Relaxed structures from a DFT study of an O vacancy in amorphous In-Zn oxide (In:Zn = 5:1)

They can include metastable forms and reference structures, such as a clean host or a free molecule. Learned potentials proposed many of the starting structures, and made any amorphous part.

A periodic cell (In60O101Zn12, charge +2), relaxed in r2SCAN:
173
Lattice="13.2354 0 0 0 13.2354 0 0 0 13.2354" pbc="T T T"
O 3.444 4.243 0.201
In 6.828 6.165 0.379
O 0.742 11.652 0.543
In 7.428 13.165 0.481
O 8.367 1.833 0.605
In 12.95 3.133 0.827
O 4.81 6.885 0.787
O 9.042 8.643 0.857
O 11.274 10.494 0.852
O 5.404 12.612 0.922
O 6.672 4.116 1.101
O 11.056 6.329 1.178
In 11.198 8.447 1.238
O 0.156 1.047 1.259
In 4.352 8.872 1.276
O 1.73 6.399 1.356
O 2.34 9.499 1.368
In 12.062 12.403 1.412
O 3.466 1.937 1.49
Zn 4.913 3.371 1.486
Zn 2.431 4.709 1.852
O 6.302 9.527 1.889
O 10.507 0.129 2.324
In 7.859 2.905 2.395
In 1.656 11.222 2.442
O 7.828 12.256 2.37
O 1.016 3.587 2.526
O 6.989 6.648 2.519
In 4.564 0.508 2.594
In 8.149 8.388 2.643
O 11.516 3.533 2.678
In 1.671 1.509 2.782
In 1.443 7.791 2.781
O 4.151 4.598 2.873
In 10.496 5.448 2.917
O 2.686 12.861 2.867
O 12.521 8.247 3.008
O 6.01 2.044 3.074
In 4.99 6.421 3.119
O 3.66 8.001 3.209
O 13.034 11.889 3.279
O 8.74 4.5 3.401
In 6.48 11.099 3.415
In 10.812 1.758 3.523
O 9.563 7.264 3.804
In 9.442 12.285 3.771
O 8.742 1.716 3.92
O 13.035 1.593 4.009
O 1.456 9.651 3.972
O 10.388 10.443 3.98
In 12.449 10.05 4.162
O 7.719 9.553 4.297
O 5.387 12.764 4.31
O 3.086 1.926 4.361
Zn 4.017 3.525 4.442
In 12.961 3.686 4.361
O 1.214 6.511 4.51
In 7.929 5.992 4.611
O 5.068 10.082 4.631
In 6.952 0.963 4.741
O 11.53 5.289 4.78
In 3.214 9.191 4.962
O 10.757 0.223 5.148
O 5.925 6.586 5.061
In 12.54 7.031 5.151
In 12.818 13.103 5.16
O 7.916 12.347 5.271
In 9.571 9.109 5.383
O 3.675 4.841 5.744
In 6.293 8.608 5.711
O 11.664 8.74 5.796
O 13.035 11.124 5.941
Zn 4.931 11.564 5.969
Zn 2.288 1.955 6.1
O 11.329 2.956 6.13
O 8.256 7.688 6.139
O 0.907 3.537 6.168
O 1.249 0.364 6.281
O 6.399 2.282 6.275
Zn 10.216 4.511 6.313
In 1.778 5.504 6.31
O 8.237 4.885 6.374
O 4.068 8.062 6.501
O 3.16 10.661 6.562
In 10.221 1.269 6.908
In 4.773 6.078 6.976
O 0.058 6.45 7.048
O 6.56 10.061 7.091
In 1.558 11.81 7.144
O 9.803 10.315 7.246
In 7.922 11.642 7.304
In 11.953 10.062 7.454
O 5.586 12.533 7.524
In 5.245 1.305 7.672
O 12.074 0.85 7.848
O 3.336 2.005 7.757
In 12.845 2.81 7.789
In 7.252 3.582 7.779
O 10.307 5.697 7.897
In 8.383 6.621 7.887
O 8.9 0.092 7.976
Zn 3.658 9.252 7.982
O 2.806 5.78 8.147
O 9.243 2.829 8.166
O 6.213 7.132 8.154
O 5.286 4.466 8.412
O 13.232 11.321 8.543
In 12.064 6.377 8.702
O 11.503 8.569 8.91
Zn 6.672 9.136 8.863
In 3.275 3.821 9.04
O 2.777 12.277 8.956
Zn 4.76 11.747 9.137
O 6.594 1.893 9.192
O 1.227 2.752 9.212
O 12.132 4.154 9.339
O 7.902 5.087 9.305
O 2.293 9.014 9.354
O 4.92 9.828 9.41
In 9.644 9.763 9.399
O 7.789 10.836 9.386
O 8.376 8.058 9.461
In 8.653 1.32 9.677
In 9.926 4.259 9.668
In 11.889 12.985 9.661
In 2.261 0.941 9.763
In 2.138 6.929 9.85
In 6.02 5.888 9.927
In 1.403 10.958 10.075
O 10.616 11.434 10.217
O 10.68 1.292 10.342
O 0.102 6.786 10.286
O 3.782 2.242 10.422
O 4.324 7.012 10.523
O 0.57 13.104 10.574
O 2.396 4.941 10.745
Zn 5.602 1.311 10.803
O 10.578 6.041 10.82
Zn 7.435 11.969 10.848
O 5.465 12.539 10.804
In 0.482 3.955 10.895
In 12.165 8.405 10.988
O 8.866 3.062 11.119
In 3.939 9.024 11.094
O 13.155 10.184 11.274
In 8.909 7.252 11.415
O 8.065 0.438 11.544
O 10.175 8.994 11.485
O 2.725 10.689 11.716
O 5.891 5.08 11.836
O 2.865 0.294 12.122
O 2.324 7.708 12.069
O 7.044 7.801 12.172
O 1.071 2.455 12.319
In 3.773 5.94 12.343
In 10.408 11.083 12.287
In 10.04 1.464 12.366
In 7.238 3.396 12.389
In 4.263 12.006 12.488
In 0.795 0.274 12.627
O 5.605 2.057 12.564
In 3.359 2.333 12.575
O 8.189 11.311 12.631
O 12.987 4.909 12.655
O 8.653 5.51 12.733
O 5.053 9.906 12.722
O 11.32 13.003 12.711
In 10.765 5.097 12.75
In 1.133 9.684 12.886
Zn 0.699 6.564 12.998
O 11.093 3.081 13.111
O 12.81 8.157 13.062
In 7.223 9.593 13.189

A periodic cell (In60O101Zn12, charge +2), relaxed in HSE06:
173
Lattice="13.2354 0 0 0 13.2354 0 0 0 13.2354" pbc="T T T"
O 3.435 4.262 0.177
In 6.839 6.17 0.369
O 0.745 11.656 0.537
In 7.469 13.13 0.502
O 8.357 1.804 0.61
In 12.938 3.118 0.816
O 4.818 6.891 0.77
O 11.292 10.487 0.824
O 9.065 8.689 0.909
O 5.434 12.631 0.878
O 6.681 4.114 1.076
O 0.159 1.044 1.237
O 11.051 6.33 1.196
In 11.218 8.45 1.232
In 4.353 8.867 1.259
O 1.679 6.412 1.406
O 2.358 9.522 1.357
In 12.058 12.392 1.387
O 3.475 1.958 1.48
Zn 4.91 3.396 1.482
Zn 2.417 4.719 1.828
O 6.289 9.528 1.898
O 10.534 0.079 2.374
In 7.853 2.906 2.377
In 1.662 11.234 2.435
O 7.847 12.213 2.38
In 4.582 0.503 2.534
O 0.993 3.584 2.507
O 6.982 6.654 2.497
O 11.489 3.508 2.704
In 8.155 8.366 2.659
In 1.679 1.523 2.761
In 1.443 7.82 2.807
O 2.695 12.88 2.805
O 4.147 4.631 2.86
In 10.493 5.435 2.926
O 6.024 2.019 3.036
O 12.534 8.28 2.992
In 5 6.441 3.112
O 3.676 8.014 3.195
O 13.034 11.866 3.257
O 8.72 4.51 3.377
In 6.493 11.077 3.428
In 10.79 1.735 3.519
O 9.548 7.235 3.823
In 9.445 12.261 3.798
O 8.73 1.715 3.888
O 13.03 1.577 3.986
O 1.492 9.686 3.96
O 10.395 10.439 4.03
In 12.453 10.04 4.164
O 7.727 9.533 4.3
O 5.395 12.761 4.258
O 3.034 1.963 4.357
Zn 3.936 3.572 4.426
In 12.935 3.643 4.367
In 7.93 5.98 4.62
O 1.258 6.675 4.618
In 6.952 0.959 4.712
O 5.081 10.083 4.654
O 11.567 5.287 4.759
O 5.94 6.596 5.048
In 3.228 9.18 4.958
In 12.815 13.078 5.104
O 10.764 0.243 5.172
In 12.548 7.016 5.209
O 7.919 12.357 5.277
In 9.576 9.092 5.4
O 3.648 4.886 5.737
In 6.307 8.612 5.725
O 11.67 8.727 5.803
O 13.01 11.12 5.931
Zn 4.9 11.593 5.938
Zn 2.249 1.937 6.1
O 1.223 0.331 6.248
O 11.335 2.956 6.174
O 0.887 3.547 6.162
O 8.264 7.681 6.154
O 6.427 2.255 6.269
Zn 10.222 4.508 6.346
In 1.761 5.509 6.336
O 8.244 4.876 6.373
O 4.097 8.073 6.493
O 3.137 10.655 6.554
In 10.255 1.256 6.952
In 4.764 6.087 6.969
O 0.014 6.374 7.087
O 6.615 10.055 7.097
In 1.536 11.798 7.127
O 9.817 10.307 7.255
In 7.95 11.638 7.303
In 11.952 10.06 7.454
O 5.542 12.544 7.499
In 5.242 1.314 7.649
O 3.342 2.017 7.732
In 12.835 2.836 7.81
In 7.259 3.568 7.766
O 12.081 0.877 7.928
O 10.297 5.695 7.926
In 8.376 6.614 7.895
O 8.905 0.091 7.984
Zn 3.658 9.25 7.976
O 6.213 7.112 8.148
O 9.24 2.821 8.186
O 2.805 5.785 8.152
O 5.273 4.458 8.389
O 0.023 11.287 8.531
In 12.043 6.365 8.752
O 11.505 8.577 8.917
Zn 6.689 9.149 8.867
O 2.748 12.292 8.945
In 3.268 3.815 9.027
Zn 4.74 11.748 9.114
O 6.582 1.887 9.17
O 1.224 2.756 9.201
O 7.883 5.07 9.285
O 12.127 4.147 9.373
O 2.313 8.996 9.364
O 4.923 9.829 9.403
In 9.655 9.759 9.405
O 7.821 10.839 9.389
O 8.385 8.052 9.464
In 2.235 0.945 9.743
In 8.635 1.315 9.684
In 9.903 4.253 9.681
In 11.882 13 9.717
In 6.003 5.863 9.896
In 2.138 6.922 9.865
In 1.424 10.95 10.061
O 10.658 11.408 10.235
O 0.1 6.822 10.288
O 10.642 1.278 10.371
O 3.748 2.226 10.402
O 4.335 7.009 10.519
O 0.571 13.112 10.6
O 2.39 4.936 10.725
Zn 5.588 1.298 10.787
O 10.563 6.011 10.823
Zn 7.413 11.962 10.848
O 5.45 12.53 10.783
In 0.494 3.947 10.903
In 12.182 8.444 10.984
O 8.839 3.067 11.129
In 3.947 9.019 11.083
O 13.207 10.18 11.271
In 8.918 7.255 11.412
O 8.027 0.437 11.533
O 10.186 8.984 11.483
O 2.743 10.686 11.702
O 5.911 5.105 11.819
O 2.35 7.689 12.074
O 2.903 0.295 12.156
O 7.085 7.819 12.209
O 1.084 2.452 12.314
In 3.799 5.949 12.331
In 10.376 11.08 12.298
In 10.012 1.484 12.375
In 7.21 3.402 12.371
O 5.573 2.112 12.515
In 4.285 11.992 12.47
In 0.866 0.27 12.645
In 3.366 2.348 12.561
O 8.177 11.3 12.634
O 12.989 4.896 12.655
O 8.671 5.547 12.74
O 5.058 9.897 12.716
O 11.214 12.998 12.747
In 10.768 5.108 12.762
In 1.155 9.688 12.886
Zn 0.69 6.566 13.02
O 11.077 3.093 13.124
O 12.82 8.172 13.05
In 7.231 9.591 13.227

A periodic cell (In60O101Zn12, charge +2), relaxed in r2SCAN:
173
Lattice="13.2354 0 0 0 13.2354 0 0 0 13.2354" pbc="T T T"
O 3.482 4.248 0.187
In 6.824 6.177 0.395
In 7.413 13.186 0.48
O 8.374 1.84 0.603
O 0.733 11.662 0.565
In 12.952 3.141 0.813
O 4.802 6.892 0.802
O 9.03 8.671 0.866
O 11.268 10.521 0.889
O 5.403 12.604 0.934
O 6.694 4.124 1.106
O 11.055 6.355 1.182
In 11.185 8.468 1.246
O 0.166 1.059 1.269
O 1.743 6.418 1.342
In 4.334 8.869 1.299
O 2.333 9.504 1.391
In 12.05 12.445 1.44
O 3.475 1.935 1.5
Zn 4.948 3.348 1.504
Zn 2.473 4.731 1.809
O 6.284 9.542 1.904
O 10.578 0.249 2.4
In 7.897 2.899 2.393
O 7.853 12.286 2.368
O 1.069 3.593 2.454
O 6.979 6.665 2.537
In 1.653 11.22 2.457
In 4.568 0.503 2.599
O 11.571 3.595 2.682
In 8.14 8.406 2.65
In 1.675 1.518 2.788
In 1.4 7.734 2.821
O 4.174 4.596 2.862
In 10.483 5.464 2.914
O 2.686 12.859 2.9
O 6.051 2.013 3.027
O 12.494 8.247 3.043
In 4.984 6.425 3.156
O 3.608 7.969 3.251
O 13.051 11.912 3.297
O 8.736 4.511 3.405
In 6.499 11.131 3.415
In 10.87 1.866 3.665
O 9.562 7.285 3.8
In 9.461 12.377 3.778
O 8.769 1.734 3.953
O 1.426 9.601 3.996
O 10.38 10.506 3.99
O 13.086 1.694 4.062
In 12.433 10.079 4.177
In 13.097 3.873 4.261
O 7.713 9.579 4.3
O 5.396 12.783 4.322
O 3.074 1.96 4.379
O 0.98 6.184 4.381
Zn 3.913 3.595 4.456
In 7.937 6.015 4.619
O 5.072 10.104 4.619
In 6.955 0.997 4.748
O 11.45 5.278 4.817
In 3.22 9.242 4.962
O 5.934 6.614 5.081
In 12.433 7.038 5.133
O 10.785 0.232 5.194
In 12.843 13.145 5.154
O 7.926 12.382 5.282
In 9.551 9.182 5.395
O 3.625 5.002 5.663
In 6.293 8.632 5.717
O 11.635 8.778 5.798
O 13.042 11.151 5.95
Zn 4.945 11.586 5.977
Zn 2.256 1.99 6.112
O 11.266 2.929 6.137
O 8.264 7.728 6.144
O 0.882 3.582 6.18
O 1.242 0.394 6.319
O 6.397 2.308 6.283
Zn 10.193 4.508 6.313
In 1.727 5.545 6.326
O 8.221 4.914 6.385
O 4.047 8.097 6.506
O 3.162 10.701 6.564
In 10.209 1.264 6.95
In 4.752 6.119 6.985
O 0.065 6.599 7.025
O 6.54 10.098 7.087
In 1.548 11.831 7.162
O 9.796 10.358 7.263
In 7.909 11.674 7.316
In 11.949 10.089 7.46
O 5.58 12.564 7.539
In 5.236 1.335 7.678
O 3.338 2.061 7.745
In 12.823 2.822 7.769
In 7.243 3.61 7.789
O 12.066 0.865 7.891
O 10.308 5.722 7.892
In 8.384 6.652 7.888
O 8.877 0.114 8.015
Zn 3.648 9.285 7.987
O 2.783 5.794 8.148
O 9.226 2.854 8.195
O 6.207 7.17 8.154
O 5.271 4.505 8.402
O 13.225 11.338 8.56
In 12.064 6.417 8.683
O 11.49 8.6 8.918
Zn 6.662 9.161 8.864
O 2.765 12.302 8.971
In 3.267 3.839 9.051
Zn 4.748 11.773 9.146
O 6.575 1.929 9.205
O 1.213 2.762 9.207
O 12.135 4.188 9.318
O 7.897 5.121 9.308
O 2.288 9.036 9.362
In 9.637 9.789 9.413
O 4.91 9.853 9.416
O 7.777 10.85 9.391
O 8.371 8.082 9.47
In 8.638 1.358 9.704
In 9.925 4.292 9.67
In 11.876 13.004 9.695
In 2.238 0.96 9.777
In 6.021 5.92 9.927
In 2.13 6.95 9.855
In 1.392 10.973 10.09
O 10.603 11.454 10.247
O 0.092 6.811 10.276
O 10.667 1.312 10.371
O 3.773 2.249 10.426
O 4.319 7.032 10.519
O 0.561 13.111 10.6
O 2.389 4.959 10.747
Zn 5.597 1.318 10.813
O 10.573 6.066 10.825
O 5.456 12.549 10.817
In 0.473 3.968 10.885
Zn 7.43 11.984 10.852
In 12.155 8.42 10.997
O 8.863 3.096 11.133
In 3.93 9.042 11.099
O 13.148 10.196 11.291
In 8.899 7.274 11.425
O 10.17 9.011 11.504
O 8.037 0.457 11.551
O 2.713 10.701 11.731
O 5.893 5.102 11.834
O 2.868 0.302 12.139
O 2.319 7.717 12.069
O 7.031 7.815 12.184
O 1.07 2.464 12.312
In 3.781 5.955 12.339
In 10.393 11.095 12.318
In 10.036 1.487 12.39
In 7.23 3.415 12.391
In 4.259 12.008 12.499
In 0.807 0.278 12.647
O 5.607 2.064 12.577
In 3.362 2.339 12.584
O 12.986 4.927 12.642
O 8.173 11.324 12.638
O 8.655 5.544 12.747
O 5.034 9.909 12.738
O 11.29 13.016 12.744
In 10.764 5.122 12.753
In 1.126 9.697 12.905
Zn 0.698 6.58 12.99
O 11.087 3.109 13.122
O 12.805 8.173 13.077
In 7.201 9.609 13.199

A periodic cell (In60O101Zn12, charge +2), relaxed in HSE06:
173
Lattice="13.2354 0 0 0 13.2354 0 0 0 13.2354" pbc="T T T"
In 7.225 9.614 0
O 3.429 4.284 0.185
In 6.834 6.192 0.378
O 0.739 11.678 0.545
In 7.462 13.152 0.51
O 8.351 1.826 0.619
In 12.932 3.139 0.824
O 4.812 6.913 0.778
O 11.287 10.508 0.832
O 9.059 8.712 0.918
O 5.427 12.654 0.886
O 6.675 4.136 1.084
O 0.153 1.065 1.245
O 11.045 6.352 1.204
In 11.212 8.471 1.241
In 4.347 8.889 1.268
O 1.673 6.434 1.415
O 2.352 9.543 1.365
In 12.052 12.413 1.395
O 3.469 1.98 1.488
Zn 4.904 3.418 1.49
Zn 2.41 4.74 1.837
O 6.283 9.55 1.906
O 10.527 0.099 2.381
In 7.847 2.928 2.385
In 1.656 11.256 2.443
O 7.84 12.234 2.388
In 4.576 0.525 2.543
O 0.986 3.606 2.516
O 6.976 6.676 2.505
O 11.482 3.529 2.712
In 8.149 8.387 2.668
In 1.673 1.545 2.769
In 1.438 7.842 2.815
O 2.689 12.903 2.812
O 4.141 4.652 2.868
In 10.487 5.457 2.934
O 6.017 2.042 3.045
O 12.528 8.301 3
In 4.994 6.462 3.121
O 3.671 8.036 3.203
O 13.027 11.887 3.265
O 8.714 4.532 3.385
In 6.486 11.099 3.437
In 10.784 1.755 3.525
O 9.542 7.256 3.831
In 9.439 12.282 3.805
O 8.724 1.737 3.896
O 13.024 1.598 3.993
O 1.486 9.709 3.968
O 10.389 10.46 4.037
In 12.447 10.061 4.172
O 7.721 9.555 4.309
O 5.389 12.783 4.267
O 3.03 1.983 4.364
Zn 3.932 3.592 4.434
In 12.928 3.663 4.376
In 7.924 6.001 4.629
O 1.255 6.702 4.63
In 6.947 0.981 4.72
O 5.075 10.104 4.662
O 11.562 5.309 4.767
In 3.221 9.201 4.967
O 5.934 6.618 5.056
In 12.809 13.099 5.112
O 10.758 0.264 5.179
In 12.543 7.038 5.217
O 7.913 12.378 5.285
In 9.57 9.113 5.408
O 3.643 4.907 5.744
In 6.301 8.633 5.733
O 11.664 8.749 5.812
O 13.005 11.142 5.939
Zn 4.893 11.614 5.947
Zn 2.244 1.958 6.107
O 11.33 2.978 6.183
O 0.881 3.569 6.17
O 8.258 7.703 6.163
O 1.216 0.354 6.256
O 6.421 2.277 6.277
In 1.756 5.531 6.344
Zn 10.216 4.528 6.356
O 8.238 4.898 6.381
O 4.092 8.095 6.502
O 3.131 10.677 6.562
In 10.25 1.277 6.959
In 4.758 6.108 6.977
O 0.008 6.394 7.095
O 6.61 10.076 7.105
In 1.53 11.822 7.136
O 9.811 10.329 7.263
In 7.945 11.66 7.311
In 11.946 10.082 7.462
O 5.536 12.566 7.507
In 5.236 1.336 7.657
O 3.336 2.04 7.739
In 12.83 2.857 7.818
In 7.253 3.59 7.774
O 12.075 0.899 7.936
O 10.291 5.716 7.935
In 8.37 6.635 7.904
O 8.9 0.113 7.991
Zn 3.652 9.272 7.984
O 9.235 2.843 8.194
O 2.799 5.807 8.16
O 6.207 7.133 8.156
O 5.268 4.48 8.397
O 0.017 11.309 8.54
In 12.037 6.387 8.76
O 11.499 8.599 8.925
Zn 6.683 9.171 8.875
In 3.262 3.836 9.034
O 2.742 12.314 8.954
Zn 4.734 11.77 9.122
O 6.576 1.908 9.178
O 1.219 2.776 9.21
O 7.878 5.091 9.293
O 12.122 4.168 9.381
O 2.306 9.017 9.372
In 9.65 9.78 9.413
O 4.917 9.85 9.412
O 7.815 10.861 9.397
O 8.38 8.074 9.472
In 8.629 1.337 9.692
In 9.898 4.274 9.689
In 11.876 13.022 9.726
In 2.229 0.966 9.755
In 5.997 5.884 9.904
In 2.132 6.943 9.873
In 1.418 10.971 10.069
O 10.652 11.43 10.243
O 0.094 6.843 10.296
O 10.636 1.301 10.379
O 3.743 2.248 10.41
O 4.329 7.031 10.527
O 0.565 13.133 10.609
O 2.384 4.957 10.733
Zn 5.582 1.32 10.795
O 10.557 6.032 10.831
O 5.444 12.551 10.791
In 0.488 3.969 10.912
Zn 7.407 11.984 10.857
In 12.176 8.466 10.992
O 8.833 3.089 11.137
In 3.941 9.041 11.091
O 13.2 10.201 11.279
In 8.912 7.277 11.42
O 8.022 0.459 11.541
O 10.18 9.006 11.491
O 2.737 10.708 11.71
O 5.906 5.127 11.827
O 2.344 7.71 12.082
O 2.897 0.317 12.162
O 7.079 7.842 12.217
O 1.079 2.473 12.322
In 3.793 5.971 12.339
In 10.37 11.102 12.306
In 10.006 1.505 12.384
In 7.205 3.423 12.379
O 5.568 2.133 12.523
In 4.278 12.014 12.478
In 3.361 2.37 12.569
O 8.171 11.322 12.642
In 0.86 0.292 12.653
O 12.983 4.918 12.663
O 8.666 5.569 12.749
O 5.052 9.919 12.724
In 10.763 5.129 12.77
O 11.209 13.019 12.755
In 1.148 9.71 12.895
Zn 0.684 6.588 13.029
O 11.072 3.115 13.132
O 12.814 8.193 13.059

A periodic cell (In60O101Zn12, charge +2), relaxed in r2SCAN:
173
Lattice="13.2354 0 0 0 13.2354 0 0 0 13.2354" pbc="T T T"
O 10.962 2.982 0.041
O 3.359 4.28 0.196
Zn 0.063 6.378 0.322
In 6.747 6.159 0.376
O 0.717 11.594 0.521
In 7.419 13.132 0.519
O 8.27 1.824 0.651
In 12.893 3.04 0.829
O 4.751 6.888 0.799
O 9.032 8.584 0.866
O 11.193 10.507 0.89
O 5.389 12.648 0.974
O 6.608 4.107 1.125
O 11.215 6.273 1.163
O 0.161 0.997 1.261
In 11.151 8.473 1.285
In 4.364 8.887 1.274
Zn 4.821 3.447 1.433
O 1.628 6.398 1.364
O 2.353 9.498 1.388
In 12.05 12.382 1.414
O 3.455 1.962 1.488
Zn 2.374 4.715 1.893
O 6.31 9.527 1.901
O 10.481 0.101 2.321
In 7.768 2.919 2.44
In 1.641 11.232 2.418
O 7.829 12.222 2.393
O 0.954 3.576 2.512
O 6.949 6.634 2.519
In 4.536 0.564 2.655
O 11.482 3.517 2.719
In 8.106 8.368 2.65
In 1.661 1.522 2.792
In 1.484 7.832 2.79
O 2.671 12.869 2.847
O 4.087 4.61 2.889
In 10.501 5.443 2.914
O 12.532 8.239 3.01
In 4.962 6.408 3.15
O 3.675 8.021 3.22
O 5.897 2.184 3.294
O 13.02 11.878 3.28
O 8.733 4.504 3.388
In 6.47 11.094 3.441
In 10.758 1.741 3.503
O 9.563 7.253 3.765
In 9.44 12.255 3.788
O 8.689 1.703 3.91
O 13.009 1.571 3.991
O 1.464 9.676 3.982
O 10.399 10.423 3.996
In 12.464 10.041 4.181
O 3.102 1.929 4.336
O 7.723 9.54 4.311
O 5.391 12.774 4.324
Zn 4.29 3.406 4.414
In 12.914 3.646 4.389
O 1.29 6.568 4.528
In 7.931 5.982 4.617
O 5.074 10.086 4.662
In 6.949 0.95 4.812
O 11.536 5.305 4.779
In 3.214 9.196 4.981
O 5.931 6.575 5.071
O 10.74 0.236 5.151
In 12.593 7.021 5.153
In 12.809 13.099 5.157
O 7.92 12.331 5.297
In 9.583 9.089 5.391
O 3.753 4.723 5.742
In 6.296 8.596 5.733
O 11.683 8.716 5.809
O 13.024 11.127 5.953
Zn 4.93 11.566 5.995
Zn 2.316 1.953 6.071
O 11.332 2.969 6.147
O 8.272 7.663 6.135
O 0.913 3.511 6.152
O 1.252 0.364 6.264
O 6.38 2.284 6.318
Zn 10.219 4.527 6.322
In 1.843 5.446 6.257
O 8.238 4.871 6.381
O 4.088 8.051 6.499
O 3.16 10.664 6.574
In 10.228 1.275 6.926
In 4.781 6.044 6.973
O 0.094 6.37 7.022
O 6.587 10.044 7.112
In 1.554 11.819 7.152
O 9.812 10.293 7.259
In 7.939 11.628 7.331
In 11.962 10.048 7.47
O 5.592 12.533 7.544
In 5.228 1.304 7.718
O 3.315 1.988 7.764
In 12.856 2.82 7.794
In 7.246 3.583 7.803
O 12.08 0.859 7.86
O 10.303 5.706 7.911
In 8.371 6.616 7.904
O 8.904 0.094 7.988
Zn 3.666 9.242 7.98
O 2.815 5.77 8.122
O 9.239 2.828 8.186
O 6.213 7.112 8.157
O 5.282 4.446 8.435
O 13.231 11.322 8.551
In 12.092 6.368 8.663
O 11.515 8.543 8.919
Zn 6.685 9.126 8.883
In 3.26 3.826 9.039
O 2.773 12.283 8.959
O 6.593 1.889 9.225
O 1.221 2.772 9.22
Zn 4.747 11.752 9.158
O 12.12 4.156 9.341
O 7.893 5.079 9.32
O 2.277 9.019 9.314
In 9.658 9.738 9.413
O 4.93 9.829 9.404
O 7.807 10.83 9.41
O 8.373 8.047 9.484
In 8.648 1.326 9.691
In 9.922 4.269 9.672
In 11.882 12.987 9.667
In 2.24 0.945 9.757
In 2.142 6.953 9.833
In 5.997 5.868 9.951
In 1.401 10.944 10.083
O 10.629 11.419 10.216
O 0.106 6.741 10.269
O 10.666 1.287 10.36
O 3.757 2.249 10.42
O 4.312 6.997 10.516
O 0.564 13.091 10.573
O 2.373 4.97 10.743
Zn 5.567 1.317 10.818
O 5.47 12.544 10.822
In 0.473 3.995 10.899
O 10.541 6.006 10.886
Zn 7.434 11.971 10.862
In 12.171 8.336 11.012
In 3.983 9.046 11.1
O 8.874 3.087 11.172
O 13.183 10.108 11.28
In 8.899 7.249 11.459
O 10.184 8.978 11.493
O 8.07 0.441 11.567
O 2.749 10.727 11.704
O 5.885 5.066 11.86
O 2.859 0.308 12.133
O 2.439 7.866 12.066
O 7.02 7.806 12.18
O 1.035 2.439 12.306
In 10.421 11.065 12.281
In 9.992 1.408 12.383
In 7.198 3.373 12.414
In 3.627 6.015 12.374
In 4.262 12.034 12.518
In 0.798 0.227 12.627
O 5.544 2.073 12.567
In 3.307 2.356 12.569
O 8.193 11.311 12.645
O 12.831 4.77 12.667
O 5.078 9.947 12.741
O 11.321 12.982 12.707
In 10.625 4.959 12.773
O 8.614 5.537 12.823
In 1.201 9.577 12.858
O 12.76 8.16 13.106
In 7.227 9.595 13.195
